Relaxed structures from a DFT study of the aqueous oxidation of the Si-H bond of Si(SiH3)(OH)2-H (a cluster model of silicon) by peracetic acid; 3 further explicit waters

They can include metastable forms and fragments. Learned potentials proposed many of the starting structures.

The reactants' complex (2 C, 16 H, 8 O and 2 Si atoms, singlet), relaxed in B3LYP-D4 in a continuum of water:
28
pbc="F F F"
O -0.352 -1.406 -0.104
Si 1.14 -1.557 -0.796
O 1.89 -0.094 -0.997
Si 2.579 -2.797 0.586
H 0.875 -2.179 -2.116
O -0.581 2.82 0.029
O -1.627 1.932 0.433
C -2.172 1.247 -0.594
C -3.319 0.413 -0.113
O -1.791 1.337 -1.744
O 1.388 1.572 1.197
O 0.812 1.667 -2.675
O -0.258 -0.335 2.426
H 0.758 1.359 -3.593
H -1.093 0.009 2.781
H 2.732 -2.108 1.897
H 2.028 -4.156 0.839
H 3.928 -2.947 -0.023
H 1.518 0.542 -1.675
H -4.251 0.96 -0.333
H -3.263 0.226 0.967
H -3.329 -0.532 -0.671
H 1.708 1.006 0.459
H 0.881 0.951 1.765
H -0.389 -1.051 0.816
H -0.117 1.673 -2.352
H 0.22 2.381 0.481
H 0.085 -0.933 3.109

The products' complex (2 C, 16 H, 8 O and 2 Si atoms, singlet), relaxed in B3LYP-D4 in a continuum of water:
28
pbc="F F F"
O -0.364 -1.296 0.503
Si 1.154 -0.689 0.79
O 1.395 -0.356 2.372
Si 2.71 -2.277 0.07
H 0.809 0.713 -0.935
O 1.277 0.73 -0.059
O -0.068 0.545 -2.403
C -0.923 -0.27 -2.751
C -1.552 -0.274 -4.111
O -1.368 -1.229 -1.958
O -2.247 -0.218 2.039
O -0.431 1.463 3.241
O 0.335 3.036 1.179
H -1.117 -0.921 1.054
H 0.789 0.295 2.813
H 2.587 -3.537 0.849
H 2.472 -2.582 -1.366
H 4.094 -1.756 0.22
H 1.071 3.645 1.344
H -1.324 -1.229 -4.61
H -2.647 -0.21 -4.011
H -1.176 0.561 -4.713
H -1.726 0.453 2.543
H -0.188 2.182 2.6
H -0.943 -1.215 -1.046
H -2.891 0.293 1.525
H -0.461 1.868 4.121
H 0.735 2.275 0.698

An intermediate (2 C, 16 H, 8 O and 2 Si atoms, singlet), relaxed in B3LYP-D4 in a continuum of water:
28
pbc="F F F"
O -0.361 1.473 -1.131
Si -1.03 0.344 0.105
O 0.502 -0.235 0.557
Si -2.199 -0.823 -1.593
H -1.528 1.475 0.934
O -1.943 -0.858 1.198
O -1.956 -0.537 2.623
C -0.995 -1.145 3.331
C -1.179 -0.919 4.803
O -0.096 -1.8 2.828
O 2.987 2.694 -3.254
O 1.268 0.759 -2.863
O 2.234 -1.079 -1.343
H -0.06 2.321 -0.768
H 0.444 -0.916 1.257
H -1.427 -0.826 -2.868
H -3.493 -0.136 -1.881
H -2.527 -2.241 -1.282
H 1.616 -0.845 -0.599
H -0.207 -0.662 5.247
H -1.917 -0.135 5.01
H -1.521 -1.867 5.249
H 3.535 2.865 -2.47
H 3.622 2.492 -3.961
H 0.548 1.104 -2.146
H 1.95 1.491 -3.008
H 1.731 -0.01 -2.376
H 2 -1.985 -1.6

An intermediate (2 C, 16 H, 8 O and 2 Si atoms, singlet), relaxed in B3LYP-D4 in a continuum of water:
28
pbc="F F F"
O 0.248 1.509 -1.357
Si -0.762 0.267 -0.292
O 0.671 -0.457 0.22
Si -1.833 -0.504 -2.25
H -1.193 1.442 0.496
O -1.876 -0.877 0.578
O -1.967 -0.677 2.017
C -1.153 -1.474 2.731
C -1.438 -1.358 4.198
O -0.304 -2.19 2.229
O 1.539 3.404 -0.037
O 1.941 0.654 -3.161
O 2.691 -1.287 -1.435
H 0.727 2.23 -0.847
H 0.505 -1.21 0.823
H -3.003 0.371 -2.545
H -2.331 -1.9 -2.139
H -0.921 -0.437 -3.424
H 3.54 -1.118 -1
H -0.485 -1.289 4.741
H -2.078 -0.497 4.427
H -1.949 -2.282 4.514
H 1.756 3.138 0.871
H 1.005 4.209 0.062
H 0.879 1.182 -2.079
H 1.478 0.253 -3.913
H 2.31 -0.107 -2.641
H 2.003 -0.996 -0.787
